Relaxed structures: Pmmn CuTe(001) on P41212 SiO2(101)

7 cells of CuTe(001) on 2 of SiO2(101), with [120] along [10-1]; the film is strained by −1.4% and −4.7% in the plane and +3.2% along its normal. The learned potential PET-MAD placed the film on the substrate, for up to three pairs of terminations. DFT then relaxed up to 6 Å on each side of the interface, with the rest of the substrate held and the rest of the film rigid, and the same atoms of each slab alone.

The interface (28 Cu, 80 O, 40 Si and 28 Te atoms), relaxed in r2SCAN+rVV10:
176
Lattice="0 8.4577 0 -9.9073 0 0 0 0 46.08" pbc="T T F"
O -6 5.023 6.662
O -1.046 5.023 6.662
O -5.987 7.579 7.816
O -1.033 7.579 7.816
Si -5.699 5.911 7.878
Si -0.746 5.911 7.878
O -9.085 5.942 8.418
O -4.131 5.942 8.418
O -7.79 0.856 8.628
O -2.837 0.856 8.628
O -5.351 1.629 8.628
O -0.398 1.629 8.628
Si -8.799 2.041 8.735
Si -3.845 2.041 8.735
Si -6.271 0.254 8.864
Si -1.317 0.254 8.864
O -8.336 3.469 9.08
O -3.382 3.469 9.08
O -6.581 5.465 9.239
O -1.627 5.465 9.239
Si -8.128 5.123 9.372
Si -3.174 5.123 9.372
O -6.119 8.297 10.406
O -1.165 8.297 10.406
O -8.586 5.317 10.897
O -3.632 5.317 10.897
Si -5.92 0.318 11.944
Si -0.966 0.318 11.944
O -6.254 1.9 11.946
O -1.3 1.9 11.946
O -9.338 0.077 12.375
O -4.385 0.077 12.375
Si -8.943 4.868 12.386
Si -3.989 4.868 12.386
O -5.523 4.381 12.479
O -0.569 4.381 12.479
Si -6.466 3.158 12.945
Si -1.513 3.158 12.945
O -7.999 3.646 12.852
O -3.046 3.646 12.852
O -6.862 7.95 12.956
O -1.908 7.95 12.956
O -8.733 6.131 13.365
O -3.779 6.131 13.365
Si -8.395 7.708 13.39
Si -3.441 7.708 13.39
O -6.128 2.687 14.45
O -1.174 2.687 14.45
O -8.605 8.242 14.896
O -3.651 8.242 14.896
Si -5.918 3.22 15.957
Si -0.964 3.22 15.957
O -6.256 4.797 15.981
O -1.303 4.797 15.981
O -9.338 2.978 16.39
O -4.385 2.978 16.39
Si -8.943 7.77 16.401
Si -3.989 7.77 16.401
O -5.523 7.282 16.494
O -0.569 7.282 16.494
O -7.999 6.547 16.867
O -3.046 6.547 16.867
O -6.862 2.393 16.971
O -1.908 2.393 16.971
Si -6.466 6.06 16.96
Si -1.513 6.06 16.96
O -8.733 0.575 17.38
O -3.779 0.575 17.38
Si -8.395 2.152 17.405
Si -3.441 2.152 17.405
O -6.128 5.588 18.465
O -1.174 5.588 18.465
O -8.605 2.685 18.911
O -3.651 2.685 18.911
Si -5.918 6.121 19.972
Si -0.964 6.121 19.972
O -6.256 7.698 19.996
O -1.303 7.698 19.996
Si -8.943 2.213 20.416
Si -3.989 2.213 20.416
O -9.338 5.88 20.405
O -4.385 5.88 20.405
O -5.523 1.726 20.509
O -0.569 1.726 20.509
O -7.999 0.991 20.882
O -3.046 0.991 20.882
Si -6.466 0.503 20.976
Si -1.513 0.503 20.976
O -6.862 5.295 20.986
O -1.908 5.295 20.986
O -8.734 3.481 21.395
O -3.776 3.467 21.384
Si -3.443 5.041 21.434
Si -8.394 5.056 21.404
O -1.124 8.421 22.432
O -6.173 0.175 22.525
O -8.602 5.658 22.88
O -3.691 5.429 22.978
Si -0.839 0.367 23.964
Si -5.812 0.351 24.092
O -1.137 1.959 24.062
O -4.262 8.435 24.241
O -9.194 0.064 24.306
O -0.545 4.508 24.337
Si -8.919 5.001 24.311
O -7.95 3.715 24.518
Si -3.889 4.922 24.508
O -6.11 1.857 24.66
O -5.412 4.4 24.754
O -2.927 3.673 24.923
O -1.769 7.951 24.922
Si -1.362 3.265 24.98
O -6.748 7.807 24.953
Si -6.527 3.319 25.175
O -8.684 6.127 25.436
O -3.596 6.169 25.449
Si -8.305 7.707 25.389
Si -3.319 7.782 25.423
O -8.594 8.363 26.832
O -3.581 8.397 26.83
Te -0.242 2.632 27.188
Te -7.272 3.853 27.687
Te -1.364 6.394 28.246
Te -2.98 1.844 28.353
Te -5.591 0.472 28.542
Te -4.623 5.158 28.545
Te -8.276 7.701 28.698
Cu -1.243 3.95 29.195
Cu -9.062 5.356 29.251
Cu -7.219 2.225 29.639
Cu -2.391 8.239 29.71
Cu -9.268 0.944 30.239
Cu -3.561 3.489 30.228
Cu -4.831 7.169 30.166
Cu -2.66 5.889 30.487
Cu -1.594 1.954 30.671
Cu -9.231 3.338 30.71
Cu -0.42 7.221 30.671
Cu -4.083 1.105 30.896
Cu -6.545 0.262 30.997
Cu -5.313 4.934 31.022
Te -8.8 5.59 31.829
Te -1.652 4.129 32.036
Te -7.754 1.988 32.319
Te -3.326 7.595 32.371
Te -0.632 0.506 32.535
Te -4.811 2.948 32.484
Te -6.228 6.716 32.53
Te -5.517 0.564 35.644
Te -2.686 1.773 35.644
Te -9.763 2.981 35.644
Te -6.932 4.189 35.644
Te -4.102 5.397 35.644
Te -1.271 6.606 35.644
Te -8.348 7.814 35.644
Cu -9.059 1.167 37.328
Cu -6.228 2.375 37.328
Cu -3.398 3.584 37.328
Cu -0.567 4.792 37.328
Cu -7.644 6 37.328
Cu -4.813 7.208 37.328
Cu -1.982 8.417 37.328
Cu -4.104 1.163 37.917
Cu -1.274 2.371 37.917
Cu -8.351 3.579 37.917
Cu -5.52 4.787 37.917
Cu -2.689 5.996 37.917
Cu -9.766 7.204 37.917
Cu -6.935 8.412 37.917
Te -0.565 0.56 39.608
Te -7.641 1.768 39.608
Te -4.811 2.976 39.608
Te -1.98 4.184 39.608
Te -9.057 5.393 39.608
Te -6.226 6.601 39.608
Te -3.396 7.809 39.608

The strained slab of Pmmn CuTe(001) alone (28 Cu and 28 Te atoms), relaxed in r2SCAN+rVV10:
56
Lattice="0 8.4577 0 -9.9073 0 0 0 0 25.6" pbc="T T F"
Te -5.543 0.54 7.241
Te -2.712 1.748 7.241
Te -9.789 2.956 7.241
Te -6.958 4.165 7.241
Te -4.128 5.373 7.241
Te -1.297 6.581 7.241
Te -8.374 7.789 7.241
Cu -9.079 1.143 8.93
Cu -6.248 2.351 8.93
Cu -3.418 3.56 8.93
Cu -0.587 4.768 8.93
Cu -7.664 5.976 8.93
Cu -4.833 7.184 8.93
Cu -2.002 8.393 8.93
Cu -4.126 1.143 9.522
Cu -1.296 2.351 9.522
Cu -8.372 3.559 9.522
Cu -5.542 4.768 9.522
Cu -2.711 5.976 9.522
Cu -9.788 7.184 9.522
Cu -6.957 8.392 9.522
Te -0.59 0.538 11.204
Te -7.667 1.746 11.204
Te -4.836 2.954 11.204
Te -2.006 4.163 11.204
Te -9.082 5.371 11.204
Te -6.252 6.579 11.204
Te -3.421 7.787 11.204
Te -5.547 0.549 14.394
Te -2.717 1.758 14.394
Te -9.793 2.966 14.394
Te -6.963 4.174 14.394
Te -4.132 5.382 14.394
Te -1.301 6.591 14.394
Te -8.378 7.799 14.394
Cu -9.089 1.152 16.078
Cu -6.259 2.36 16.078
Cu -3.428 3.569 16.078
Cu -0.597 4.777 16.078
Cu -7.674 5.985 16.078
Cu -4.843 7.193 16.078
Cu -2.013 8.402 16.078
Cu -4.135 1.148 16.668
Cu -1.304 2.356 16.668
Cu -8.381 3.564 16.668
Cu -5.55 4.772 16.668
Cu -2.72 5.981 16.668
Cu -9.796 7.189 16.668
Cu -6.966 8.397 16.668
Te -0.595 0.545 18.359
Te -7.672 1.753 18.359
Te -4.841 2.961 18.359
Te -2.011 4.17 18.359
Te -9.087 5.378 18.359
Te -6.257 6.586 18.359
Te -3.426 7.794 18.359
